Relaxed structures: Ag3Sn with Pt on 9 of 18 Ag sites and Sb on 2 of 6 Sn sites

The cell and atoms relaxed within their starting symmetry. The learned potential PET-MAD chose the sites of any additives.

The crystal (Ag9Pt9Sb2Sn4), relaxed in r2SCAN:
24
Lattice="7.0356 0.104 0.5704 3.3106 6.9051 -0.0576 1.298 1.1869 9.1727" pbc="T T T"
Ag 2.658 3.238 0.338
Pt 4.867 4.946 0.68
Sn 6.606 2.873 1.541
Pt 4.382 1.371 1.645
Ag 1.533 0.739 1.804
Ag 7.034 5.619 2.415
Sn 2.952 5.312 2.566
Pt 4.731 3.544 3.416
Pt 8.292 3.375 3.677
Ag 6.324 1.222 3.915
Sn 3.207 1.418 4.169
Pt 4.896 6.139 4.396
Pt 7.97 6.146 4.975
Sn 6.353 4.081 5.491
Ag 2.86 3.925 5.651
Pt 7.989 1.949 6.17
Pt 4.886 1.925 6.33
Sb 9.936 6.731 6.686
Ag 5.93 6.576 7.082
Ag 2.308 2.545 7.984
Ag 6.524 3.58 8.197
Pt 8.74 5.51 8.664
Sb 7.901 8.036 8.847
Ag 10.849 7.555 9.585
